Relaxed structures from a DFT study of SiMe3(OEt) adsorbed on amorphous SiO2 with 4.1 OH per nm²

They can include metastable forms and reference structures, such as a clean host or a free molecule. Learned potentials proposed many of the starting structures, and made any amorphous part.

A slab (C5H26O61Si30), relaxed in r2SCAN+rVV10 with the first 34 atoms held:
122
Lattice="12.0481 0 0 -0.1842 12.0409 0 0 0 35" pbc="T T F"
H 6.495 8.504 5
H 1.397 2.37 5.221
H 5.891 4.253 5.189
H 11.44 11.547 5.236
O 0.269 11.591 5.618
O 0.771 2.226 5.933
O 8.161 3.645 6.092
H 10.633 4.226 6.212
Si 6.606 3.958 6.436
Si 6.571 8.685 6.449
Si 0.771 0.764 6.654
O 7.192 10.182 6.744
H 2.94 4.14 6.884
Si 9.444 3.98 7.027
O 5.941 2.668 7.147
O 7.549 7.546 7.092
O 5.076 8.57 7.086
O 2.237 0.405 7.21
O 6.488 5.182 7.481
O 9.145 0.083 7.704
O 11.695 0.874 7.784
O 9.067 5.368 7.81
O 3.884 10.753 7.875
O 9.703 2.679 7.951
Si 7.654 6.183 7.968
Si 7.948 10.878 8
Si 3.326 0.06 8.346
Si 10.2 1.178 8.301
Si 4.285 9.267 8.312
O 8.806 9.659 8.647
O 2.967 8.441 8.835
O 6.863 11.426 9.101
O 5.329 9.28 9.562
O 2.308 11.819 9.685
Si 3.015 4.299 8.327
O 3.03 5.895 8.452
O 4.473 1.162 8.659
Si 5.365 2.514 8.668
O 4.378 3.741 8.991
O 1.795 3.614 9.148
O 7.324 6.422 9.537
Si 2.855 7.019 9.567
O 6.529 2.623 9.806
O 10.347 1.096 9.903
Si 9.197 9.474 10.214
O 1.407 6.781 10.26
O 10.681 10.008 10.485
O 11.724 3.275 10.555
O 4.133 7.029 10.579
Si 1.292 3.321 10.661
O 9.002 7.962 10.72
Si 7.106 11.489 10.705
O 9.038 3.179 10.783
Si 10.448 2.36 10.921
Si 4.963 8.4 10.912
O 7.959 0.862 11.042
Si 7.604 2.435 11.009
Si 7.66 7.079 10.969
Si 2.01 0.293 11.136
O 8.177 10.36 11.103
O 1.957 1.927 11.195
O 0.332 11.803 11.371
O 6.407 7.988 11.498
O 1.682 4.581 11.641
Si 1.171 6.134 11.734
O 5.865 11.317 11.728
O 3.971 9.262 11.846
Si 11.425 10.587 11.797
O 7.953 6.036 12.163
O 11.71 6.172 12.332
O 0.237 9.33 12.334
O 2.772 11.638 12.261
O 10.718 1.825 12.413
O 7.111 2.762 12.517
O 1.965 7.192 12.694
Si 3.371 10.288 12.947
O 10.356 11.22 12.862
H 3.735 5.139 13.191
Si 1.17 8.473 13.346
Si 5.954 11.27 13.38
Si 10.293 0.68 13.475
H 8.01 10.382 13.505
H 4.897 3.914 13.688
Si 8.279 6.398 13.726
O 8.745 0.975 13.82
H 1.366 2.795 13.814
O 9.724 7.148 13.769
O 6.22 0.726 13.948
Si 7.367 1.858 13.871
Si 11.232 6.597 13.852
O 2.28 9.515 13.87
O 7.126 10.251 13.867
O 4.569 10.679 13.938
H 2.833 1.837 14.006
C 4.229 4.698 14.057
H 7.015 8.221 14.173
O 7.132 7.29 14.411
O 0.157 7.791 14.412
C 2.132 2.491 14.531
H 4.852 5.469 14.516
O 8.448 5.022 14.584
O 11.221 0.731 14.797
O 11.265 5.317 14.846
H 9.352 4.885 14.913
H 7.559 3.687 15.073
O 7.247 2.766 15.18
H 0.121 5.056 15.157
H 11.191 1.52 15.342
H 1.65 1.894 15.307
Si 3.02 3.951 15.262
H 2.97 7.426 15.396
O 1.775 5.029 15.64
C 3.042 7.005 16.398
H 4.02 6.532 16.494
H 4.671 2.713 16.572
C 1.912 6.033 16.663
H 0.959 6.564 16.694
C 3.906 3.453 16.823
H 2.996 7.826 17.116
H 4.421 4.287 17.305
H 3.228 3.002 17.552
H 2.051 5.535 17.628

A slab (C5H26O61Si30), relaxed in r2SCAN+rVV10 with the first 34 atoms held:
122
Lattice="12.0481 0 0 -0.1842 12.0409 0 0 0 35" pbc="T T F"
H 6.495 8.504 5
H 1.397 2.37 5.221
H 5.891 4.253 5.189
H 11.44 11.547 5.236
O 0.269 11.591 5.618
O 0.771 2.226 5.933
O 8.161 3.645 6.092
H 10.633 4.226 6.212
Si 6.606 3.958 6.436
Si 6.571 8.685 6.449
Si 0.771 0.764 6.654
O 7.192 10.182 6.744
H 2.94 4.14 6.884
Si 9.444 3.98 7.027
O 5.941 2.668 7.147
O 7.549 7.546 7.092
O 5.076 8.57 7.086
O 2.237 0.405 7.21
O 6.488 5.182 7.481
O 9.145 0.083 7.704
O 11.695 0.874 7.784
O 9.067 5.368 7.81
O 3.884 10.753 7.875
O 9.703 2.679 7.951
Si 7.654 6.183 7.968
Si 7.948 10.878 8
Si 3.326 0.06 8.346
Si 10.2 1.178 8.301
Si 4.285 9.267 8.312
O 8.806 9.659 8.647
O 2.967 8.441 8.835
O 6.863 11.426 9.101
O 5.329 9.28 9.562
O 2.308 11.819 9.685
Si 3.017 4.299 8.328
O 3.024 5.895 8.456
O 4.471 1.164 8.66
Si 5.366 2.514 8.669
O 4.382 3.744 8.989
O 1.801 3.609 9.15
O 7.322 6.423 9.536
Si 2.852 7.02 9.57
O 6.525 2.622 9.812
O 10.348 1.095 9.902
Si 9.195 9.473 10.215
O 1.405 6.786 10.267
O 11.724 3.276 10.544
O 10.679 10.011 10.484
O 4.131 7.029 10.581
Si 1.29 3.322 10.661
O 9.002 7.96 10.719
Si 7.107 11.488 10.706
O 9.037 3.18 10.777
Si 10.447 2.363 10.915
Si 4.963 8.4 10.912
O 7.964 0.859 11.035
Si 7.606 2.431 11.012
Si 7.659 7.077 10.969
Si 2.009 0.296 11.134
O 8.175 10.356 11.103
O 1.958 1.931 11.208
O 0.327 11.817 11.366
O 6.405 7.986 11.499
O 1.671 4.583 11.644
Si 1.163 6.137 11.738
O 5.866 11.319 11.731
O 3.967 9.265 11.842
Si 11.422 10.597 11.792
O 7.949 6.029 12.158
O 11.702 6.18 12.334
O 0.254 9.346 12.316
O 2.762 11.64 12.267
O 10.721 1.833 12.407
O 7.126 2.75 12.525
O 1.958 7.19 12.705
Si 3.371 10.287 12.946
O 10.362 11.232 12.862
H 3.73 4.959 13.062
Si 1.168 8.483 13.339
Si 5.956 11.268 13.383
Si 10.299 0.7 13.482
H 8.016 10.4 13.556
Si 8.275 6.385 13.723
O 8.742 0.934 13.818
H 4.979 3.935 13.772
O 9.711 7.153 13.762
Si 7.38 1.843 13.88
H 1.224 2.889 13.93
Si 11.222 6.616 13.851
O 2.282 9.515 13.874
O 7.119 10.241 13.873
O 4.567 10.679 13.937
O 6.219 0.722 13.954
C 4.208 4.677 13.999
H 2.608 1.798 14.154
H 7.009 8.199 14.178
H 4.721 5.559 14.396
O 7.121 7.265 14.409
O 0.136 7.822 14.399
C 1.989 2.558 14.637
O 8.461 5.006 14.572
O 11.158 0.873 14.835
H -0.006 1.244 14.767
H 9.361 4.874 14.916
O 11.269 5.351 14.862
H 7.586 3.668 15.084
O 7.256 2.753 15.185
H 0.111 5.139 15.23
Si 3.021 3.988 15.253
H 1.514 2.109 15.516
H 2.412 7.126 15.638
O 1.859 5.133 15.664
C 2.28 6.319 16.365
H 4.606 2.608 16.504
C 3.965 3.454 16.765
H 3.255 6.14 16.83
H 0.292 6.893 16.963
H 4.625 4.233 17.149
C 1.263 6.692 17.415
H 3.299 3.139 17.572
H 1.585 7.594 17.939
H 1.152 5.889 18.144

A slab (C5H26O61Si30), relaxed in r2SCAN+rVV10 with the first 34 atoms held:
122
Lattice="12.0481 0 0 -0.1842 12.0409 0 0 0 35" pbc="T T F"
H 6.495 8.504 5
H 1.397 2.37 5.221
H 5.891 4.253 5.189
H 11.44 11.547 5.236
O 0.269 11.591 5.618
O 0.771 2.226 5.933
O 8.161 3.645 6.092
H 10.633 4.226 6.212
Si 6.606 3.958 6.436
Si 6.571 8.685 6.449
Si 0.771 0.764 6.654
O 7.192 10.182 6.744
H 2.94 4.14 6.884
Si 9.444 3.98 7.027
O 5.941 2.668 7.147
O 7.549 7.546 7.092
O 5.076 8.57 7.086
O 2.237 0.405 7.21
O 6.488 5.182 7.481
O 9.145 0.083 7.704
O 11.695 0.874 7.784
O 9.067 5.368 7.81
O 3.884 10.753 7.875
O 9.703 2.679 7.951
Si 7.654 6.183 7.968
Si 7.948 10.878 8
Si 3.326 0.06 8.346
Si 10.2 1.178 8.301
Si 4.285 9.267 8.312
O 8.806 9.659 8.647
O 2.967 8.441 8.835
O 6.863 11.426 9.101
O 5.329 9.28 9.562
O 2.308 11.819 9.685
Si 3.014 4.289 8.327
O 2.99 5.884 8.469
O 4.469 1.166 8.66
Si 5.365 2.516 8.668
O 4.385 3.75 8.988
O 1.807 3.558 9.129
O 7.319 6.417 9.536
Si 2.84 7.022 9.573
O 6.529 2.62 9.806
O 10.354 1.098 9.902
Si 9.195 9.473 10.218
O 1.393 6.801 10.28
O 11.73 3.286 10.54
O 10.678 9.993 10.523
Si 1.299 3.302 10.646
O 4.128 7.027 10.575
O 8.998 7.958 10.711
Si 7.106 11.492 10.705
O 9.041 3.184 10.767
Si 10.452 2.371 10.909
Si 4.958 8.398 10.908
O 7.964 0.863 11.043
Si 7.61 2.437 11.006
Si 7.654 7.081 10.965
Si 2.006 0.27 11.143
O 8.174 10.36 11.103
O 1.935 1.906 11.214
O 0.339 11.76 11.391
O 6.403 7.992 11.49
O 1.722 4.572 11.599
Si 1.186 6.112 11.74
O 5.86 11.325 11.723
O 3.966 9.255 11.847
Si 11.413 10.567 11.843
O 7.945 6.052 12.17
O 2.769 11.623 12.273
O 10.728 1.846 12.402
O 11.74 6.082 12.38
O 0.194 9.298 12.412
O 7.128 2.771 12.514
O 1.971 7.169 12.708
O 10.355 11.239 12.897
Si 3.371 10.271 12.957
Si 1.17 8.435 13.384
Si 5.955 11.282 13.374
Si 10.324 0.718 13.491
H 8.033 10.451 13.535
H 1.413 2.789 13.702
Si 8.261 6.463 13.725
O 9.738 7.161 13.747
O 8.769 0.998 13.839
O 6.237 0.735 13.942
Si 7.383 1.872 13.87
Si 11.219 6.549 13.871
O 2.284 9.488 13.882
O 7.141 10.276 13.859
O 4.577 10.677 13.936
H 7.062 8.352 14.122
H 3.093 2.858 14.247
H 2.068 4.288 14.392
O 7.148 7.419 14.368
C 2.079 3.198 14.463
O 0.185 7.699 14.45
O 8.352 5.111 14.629
O 11.285 0.83 14.778
H 9.268 4.929 14.908
O 11.074 5.289 14.879
H 11.498 1.707 15.147
H 7.518 3.724 15.056
H 11.722 4.601 15.129
O 7.256 2.788 15.172
C 1.644 2.739 15.828
H 1.715 1.651 15.916
O 0.259 3.121 16.031
H 2.261 3.189 16.612
H 9.41 2.738 16.702
H 9.672 4.437 17.127
C 9.877 3.408 17.428
Si 11.693 3.1 17.615
H 11.646 0.632 17.708
H 0.33 5.426 18.093
C 0.001 1.426 18.341
H 9.369 3.245 18.382
H 1.071 1.249 18.465
C 0.472 4.459 18.58
H 1.545 4.297 18.703
H 11.587 1.334 19.327
H 0.039 4.528 19.581

A slab (C5H26O61Si30), relaxed in r2SCAN+rVV10 with the first 34 atoms held:
122
Lattice="12.0481 0 0 -0.1842 12.0409 0 0 0 35" pbc="T T F"
H 6.495 8.504 5
H 1.397 2.37 5.221
H 5.891 4.253 5.189
H 11.44 11.547 5.236
O 0.269 11.591 5.618
O 0.771 2.226 5.933
O 8.161 3.645 6.092
H 10.633 4.226 6.212
Si 6.606 3.958 6.436
Si 6.571 8.685 6.449
Si 0.771 0.764 6.654
O 7.192 10.182 6.744
H 2.94 4.14 6.884
Si 9.444 3.98 7.027
O 5.941 2.668 7.147
O 7.549 7.546 7.092
O 5.076 8.57 7.086
O 2.237 0.405 7.21
O 6.488 5.182 7.481
O 9.145 0.083 7.704
O 11.695 0.874 7.784
O 9.067 5.368 7.81
O 3.884 10.753 7.875
O 9.703 2.679 7.951
Si 7.654 6.183 7.968
Si 7.948 10.878 8
Si 3.326 0.06 8.346
Si 10.2 1.178 8.301
Si 4.285 9.267 8.312
O 8.806 9.659 8.647
O 2.967 8.441 8.835
O 6.863 11.426 9.101
O 5.329 9.28 9.562
O 2.308 11.819 9.685
Si 3.012 4.296 8.33
O 3.018 5.892 8.458
O 4.472 1.163 8.661
Si 5.365 2.515 8.668
O 4.379 3.743 8.989
O 1.799 3.6 9.155
O 7.328 6.421 9.538
Si 2.851 7.02 9.571
O 6.531 2.628 9.803
O 10.351 1.095 9.903
Si 9.203 9.474 10.211
O 1.409 6.783 10.276
O 10.692 10.001 10.465
O 11.73 3.269 10.57
O 4.136 7.029 10.578
Si 1.298 3.319 10.673
O 9.006 7.964 10.721
Si 7.111 11.489 10.704
O 9.044 3.178 10.787
Si 10.451 2.354 10.927
Si 4.965 8.4 10.911
O 7.962 0.864 11.032
Si 7.606 2.436 11.006
Si 7.664 7.08 10.97
Si 2.017 0.293 11.139
O 8.186 10.362 11.101
O 1.962 1.927 11.219
O 0.341 11.798 11.373
O 6.409 7.986 11.498
O 1.692 4.578 11.646
Si 1.181 6.129 11.75
O 5.873 11.317 11.731
O 3.973 9.262 11.845
Si 11.435 10.575 11.779
O 7.964 6.042 12.167
O 0.247 9.318 12.314
O 2.785 11.647 12.261
O 10.715 1.806 12.417
O 11.722 6.169 12.352
O 7.11 2.76 12.512
O 1.976 7.193 12.705
O 10.353 11.199 12.835
H 4.08 5.498 12.901
Si 3.378 10.293 12.944
H 4.334 3.789 13.28
Si 1.178 8.479 13.345
Si 5.957 11.272 13.384
Si 10.271 0.65 13.459
H 8.012 10.38 13.503
C 4.401 4.804 13.68
Si 8.293 6.406 13.729
O 8.723 0.942 13.793
O 9.734 7.159 13.779
O 6.206 0.73 13.95
Si 7.362 1.853 13.863
H 5.458 5 13.88
Si 11.243 6.614 13.866
O 2.276 9.533 13.863
O 7.13 10.254 13.873
O 4.575 10.672 13.94
H 0.853 2.925 14.133
H 7.016 8.219 14.184
O 7.139 7.287 14.415
O 0.163 7.813 14.416
H 2.539 2.586 14.509
O 8.465 5.026 14.584
O 11.177 0.684 14.795
C 1.631 3.068 14.89
H 9.366 4.894 14.921
O 11.285 5.346 14.877
O 1.844 4.486 15.027
H 3.371 7.476 14.951
H 7.602 3.679 15.059
H 0.153 5.041 15.081
O 7.291 2.759 15.175
Si 3.437 5.013 15.26
H 11.007 1.361 15.452
C 3.334 6.789 15.796
H 1.11 1.383 16.123
C 1.221 2.463 16.216
H 4.317 2.935 16.353
H 2.425 6.993 16.366
H 4.188 7.025 16.435
H 0.275 2.895 16.56
C 4.254 3.998 16.594
H 5.283 4.349 16.709
H 1.969 2.666 16.98
H 3.758 4.109 17.561

A slab (C5H26O61Si30), relaxed in r2SCAN+rVV10 with the first 34 atoms held:
122
Lattice="12.0481 0 0 -0.1842 12.0409 0 0 0 35" pbc="T T F"
H 6.495 8.504 5
H 1.397 2.37 5.221
H 5.891 4.253 5.189
H 11.44 11.547 5.236
O 0.269 11.591 5.618
O 0.771 2.226 5.933
O 8.161 3.645 6.092
H 10.633 4.226 6.212
Si 6.606 3.958 6.436
Si 6.571 8.685 6.449
Si 0.771 0.764 6.654
O 7.192 10.182 6.744
H 2.94 4.14 6.884
Si 9.444 3.98 7.027
O 5.941 2.668 7.147
O 7.549 7.546 7.092
O 5.076 8.57 7.086
O 2.237 0.405 7.21
O 6.488 5.182 7.481
O 9.145 0.083 7.704
O 11.695 0.874 7.784
O 9.067 5.368 7.81
O 3.884 10.753 7.875
O 9.703 2.679 7.951
Si 7.654 6.183 7.968
Si 7.948 10.878 8
Si 3.326 0.06 8.346
Si 10.2 1.178 8.301
Si 4.285 9.267 8.312
O 8.806 9.659 8.647
O 2.967 8.441 8.835
O 6.863 11.426 9.101
O 5.329 9.28 9.562
O 2.308 11.819 9.685
Si 3.01 4.293 8.331
O 2.998 5.889 8.462
O 4.471 1.165 8.661
Si 5.366 2.517 8.67
O 4.382 3.748 8.988
O 1.803 3.589 9.157
O 7.323 6.416 9.537
Si 2.847 7.021 9.572
O 6.528 2.629 9.813
O 10.347 1.088 9.902
Si 9.203 9.471 10.212
O 1.406 6.793 10.287
O 10.694 9.987 10.483
O 11.726 3.262 10.559
O 4.136 7.026 10.569
Si 1.293 3.305 10.671
O 9.004 7.958 10.712
Si 7.111 11.486 10.705
O 9.045 3.172 10.792
Si 10.451 2.346 10.926
Si 4.963 8.396 10.908
O 7.961 0.86 11.033
Si 7.606 2.432 11.014
Si 7.658 7.081 10.965
Si 2.02 0.284 11.142
O 8.191 10.363 11.102
O 1.957 1.917 11.223
O 0.343 11.786 11.365
O 6.41 7.997 11.488
O 1.675 4.573 11.645
O 5.873 11.313 11.733
Si 1.172 6.126 11.752
Si 11.446 10.565 11.79
O 3.973 9.246 11.854
O 7.941 6.054 12.174
O 0.262 9.308 12.326
O 2.777 11.616 12.26
O 10.73 1.798 12.412
O 11.71 6.157 12.362
O 7.128 2.748 12.529
H 4.132 4.686 12.524
O 1.969 7.169 12.725
O 10.39 11.196 12.866
Si 3.38 10.274 12.955
H 5.718 4.798 13.272
C 4.668 5.07 13.395
H 4.594 6.159 13.39
Si 1.182 8.462 13.36
Si 5.965 11.263 13.384
Si 10.304 0.654 13.473
H 8.028 10.398 13.528
Si 8.233 6.48 13.73
O 9.694 7.212 13.745
O 8.749 0.914 13.794
Si 11.188 6.638 13.846
Si 7.394 1.837 13.875
O 2.292 9.501 13.886
O 7.138 10.236 13.862
O 4.581 10.669 13.942
O 6.251 0.705 13.972
H 7.032 8.359 14.141
H 1.637 4.277 14.305
O 7.103 7.418 14.368
O 0.149 7.791 14.42
H 2.578 0.65 14.57
O 8.352 5.133 14.64
O 11.211 0.742 14.81
O 4.189 2.726 14.828
O 11.107 5.373 14.873
H 7.596 3.694 15.044
Si 4.002 4.355 14.97
H 9.257 4.974 14.956
H 11.945 4.972 15.14
O 7.407 2.745 15.188
C 2.161 4.72 15.158
H 1.979 5.797 15.19
H 10.91 1.31 15.521
C 2.54 1.113 15.556
H 1.71 1.82 15.556
H 4.665 1.068 15.906
C 3.855 1.8 15.856
H 1.784 4.274 16.084
H 2.329 0.335 16.294
H 5.943 4.784 16.447
C 4.883 5.044 16.46
H 4.813 6.134 16.467
H 3.812 2.304 16.832
H 4.462 4.679 17.4

The free adsorbate (C5H14OSi), relaxed in r2SCAN+rVV10:
21
C5H14OSi
Si -0.041 -0.711 -0.375
C 0.854 -1.249 1.175
H 1.58 -2.032 0.942
H 1.404 -0.427 1.639
H 0.163 -1.652 1.918
C 1.183 -0.022 -1.606
H 1.779 0.79 -1.187
H 0.667 0.366 -2.487
H 1.874 -0.799 -1.944
C -0.962 -2.133 -1.144
H -1.533 -1.797 -2.013
H -0.278 -2.917 -1.478
H -1.665 -2.576 -0.437
C -0.117 2.468 0.756
C -1.121 1.368 1.043
O -1.195 0.409 0.002
H 0.902 2.077 0.727
H -0.331 2.939 -0.204
H -0.161 3.233 1.535
H -0.877 0.874 1.992
H -2.122 1.793 1.147
